Relaxed point defects in Be2SnSiAs4 (I-4)

Each is one defect in a periodic cell, named by the atoms that it adds and removes. Nearby atoms may have rearranged, and its site needn't be the most stable one. Unless it was free, the lattice is the bulk crystal's, which may come from another functional.

Zr in place of one Sn atom (As24Be12Si6Sn5Zr), loosely relaxed in r2SCAN:
48
Lattice="2.737 -8.211 -5.4868 2.737 8.211 -5.4868 8.211 -2.737 5.4868" pbc="T T T"
Be 5.474 -2.753 -8.252
As 6.979 -1.557 -6.973
As 3.977 1.554 -6.968
As 4.004 -3.921 -6.933
Sn 5.473 -5.467 -5.479
Be 8.204 -2.745 -5.483
Zr 5.485 0.004 -5.515
Sn 10.946 -0.005 -5.488
Be 2.74 2.733 -5.482
Be 8.214 2.717 -5.492
Sn 5.478 5.465 -5.489
As 3.929 -6.967 -4.045
As 7.026 -3.998 -4.025
As 12.489 -3.996 -4.036
As 3.954 -1.487 -4.014
As 9.384 -1.485 -4.048
As 7.004 1.488 -3.991
As 3.924 3.983 -4.043
Si 5.495 -8.218 -2.761
Be 2.743 -5.469 -2.772
Si 10.93 -2.735 -2.757
Be 8.217 -5.482 -2.748
Si 5.48 -2.748 -2.723
Be 2.736 0.001 -2.736
Be 8.224 -0.016 -2.733
Si 5.464 2.749 -2.719
As 9.681 -9.764 -1.451
As 9.678 -4.282 -1.451
As 6.745 -6.667 -1.449
As 4.21 -4.303 -1.444
As 1.27 -1.193 -1.446
As 6.747 -1.197 -1.438
As 4.203 1.193 -1.436
As 9.694 1.18 -1.441
As 6.733 4.297 -1.435
Be 10.943 -5.467 -0.02
Sn 8.214 -2.74 0.017
Be 5.483 -0.003 -0.016
Sn 8.211 2.735 -0.007
As 9.763 -6.725 1.434
As 4.3 -1.261 1.432
As 6.665 1.251 1.449
As 6.663 -4.232 1.455
As 9.763 -1.253 1.462
Si 8.219 -5.48 2.745
Be 5.472 -2.743 2.735
Si 8.21 0.003 2.749
Be 8.207 -2.747 5.472

Zr in place of one Sn atom (As24Be12Si6Sn5Zr, charge +2), loosely relaxed in r2SCAN:
48
Lattice="2.737 -8.211 -5.4868 2.737 8.211 -5.4868 8.211 -2.737 5.4868" pbc="T T T"
Be 5.567 -2.743 -8.288
As 7.081 -1.544 -7.005
As 3.965 1.644 -6.995
As 4.114 -3.822 -6.847
Zr 4.783 -0.701 -6.315
Be 8.244 -2.834 -5.597
Be 2.779 -8.172 -5.469
Be 2.776 -2.66 -5.464
Sn 5.507 5.49 -5.416
Sn 5.518 -5.391 -5.333
As 9.333 -1.442 -4.192
As 6.162 0.661 -4.195
As 3.881 3.96 -4.106
As 3.947 -6.928 -4
As 7.124 -3.929 -3.956
As 12.481 -3.933 -4.029
As 4.234 -1.158 -3.739
Si 10.896 -2.569 -2.853
Be 8.021 -0.115 -2.877
Si 5.539 -8.175 -2.768
Si 5.306 2.537 -2.827
Be 2.777 -5.448 -2.743
Be 8.315 -5.435 -2.719
Si 10.949 2.716 -2.704
Be 8.207 5.469 -2.729
Si 5.599 -2.728 -2.595
Be 2.695 0.071 -2.56
As 9.57 1.134 -1.563
As 6.701 4.134 -1.584
As 6.842 -6.657 -1.459
As 9.724 -9.726 -1.416
As 4.218 -4.27 -1.42
As 9.79 -4.137 -1.402
As 1.251 -1.223 -1.386
As 6.82 -1.188 -1.312
As 4.148 1.209 -1.276
Be 5.773 -5.248 -0.233
Be 10.85 0.01 -0.066
Sn 8.3 -8.152 0.038
Sn 8.216 2.723 -0.038
Be 5.522 0.033 0.056
Sn 8.277 -2.705 0.156
As 9.853 -6.636 1.498
As 6.667 -4.23 1.511
As 4.351 -1.237 1.473
As 6.712 1.304 1.498
As 9.822 -1.191 1.56
Si 8.239 0.072 2.807

Zr in place of one Sn atom (As24Be12Si6Sn5Zr, charge -2), loosely relaxed in r2SCAN:
48
Lattice="2.737 -8.211 -5.4868 2.737 8.211 -5.4868 8.211 -2.737 5.4868" pbc="T T T"
Be 5.458 -2.774 -8.279
As 6.944 -1.567 -7.018
As 3.967 1.543 -6.997
As 3.994 -3.911 -6.947
Sn 5.473 -5.477 -5.479
Be 8.165 -2.716 -5.505
Zr 5.487 0.009 -5.539
Sn 10.933 -0.007 -5.492
Be 2.744 2.712 -5.498
Be 8.173 2.674 -5.48
Sn 5.465 5.449 -5.488
As 3.883 -6.972 -4.053
As 9.329 -1.481 -4.061
As 7.034 -3.976 -4.018
As 12.497 -3.998 -4.04
As 3.968 -1.475 -4.017
As 6.991 1.447 -3.962
As 3.901 3.949 -4.042
Si 5.48 -8.235 -2.791
Be 2.722 -5.47 -2.785
Si 10.905 -2.729 -2.777
Be 8.197 5.456 -2.76
Be 8.202 -5.478 -2.75
Si 5.461 -2.755 -2.71
Be 2.731 -0.013 -2.747
Be 8.224 -0.02 -2.722
Si 5.466 2.741 -2.712
Si 10.941 2.721 -2.744
As 6.715 -6.667 -1.466
As 9.676 -4.294 -1.46
As 1.255 -1.185 -1.463
As 4.2 1.154 -1.453
As 4.194 -4.353 -1.441
As 6.745 -1.174 -1.445
As 9.692 1.153 -1.438
As 6.7 4.339 -1.444
Be 10.958 -5.448 -0.024
Sn 8.187 -2.756 0.02
Be 5.476 -0.01 -0.034
Sn 8.192 2.743 -0.022
Be 10.935 5.453 -0.027
As 9.778 -6.709 1.421
As 4.328 -1.264 1.416
As 6.632 1.242 1.45
As 6.615 -4.268 1.459
As 9.766 -1.258 1.456
Si 8.202 0.002 2.742
As 6.94 -1.577 4.022

Zr in place of one Sn atom (As24Be12Si6Sn5Zr, charge -1, atomic moments summing to 0.6 μB), loosely relaxed in r2SCAN:
48
Lattice="2.737 -8.211 -5.4868 2.737 8.211 -5.4868 8.211 -2.737 5.4868" pbc="T T T"
Be 5.478 -2.749 -8.273
Si 8.229 -0.043 -8.252
As 6.953 -1.559 -6.99
As 3.986 1.547 -6.974
As 4.012 -3.916 -6.938
Sn 5.471 -5.47 -5.478
Be 8.162 -2.726 -5.485
Zr 5.487 0 -5.499
Sn 10.928 -0.014 -5.473
Be 2.758 2.711 -5.483
Be 8.203 2.682 -5.473
Sn 5.48 5.442 -5.482
As 9.351 -1.484 -4.052
As 3.933 -6.971 -4.05
As 7.018 -4.002 -4.013
As 12.463 -3.997 -4.038
As 3.944 -1.494 -4.002
As 7.016 1.467 -3.962
As 3.925 3.964 -4.036
Be 2.731 -5.483 -2.778
Si 10.918 -2.704 -2.752
Be 8.216 -5.491 -2.745
Si 5.446 -2.765 -2.715
Be 2.743 -0.022 -2.72
Be 8.222 -0.017 -2.713
Si 5.5 2.749 -2.718
Si 10.954 2.717 -2.732
Be 8.201 5.461 -2.749
As 6.739 -6.684 -1.454
As 9.682 -4.285 -1.457
As 9.674 -9.767 -1.447
As 4.204 -4.343 -1.424
As 1.267 -1.203 -1.429
As 6.754 -1.22 -1.435
As 4.209 1.195 -1.436
As 9.7 1.164 -1.42
As 6.715 4.326 -1.411
Be 10.95 -5.461 -0.018
Sn 8.215 -2.757 0.022
Be 5.493 -0.011 -0.032
Sn 8.207 2.74 -0.03
Be 10.935 5.458 -0.009
As 9.765 -6.728 1.425
As 4.317 -1.268 1.411
As 6.672 1.247 1.442
As 6.656 -4.245 1.461
As 9.771 -1.271 1.467
Si 8.218 -0.003 2.751
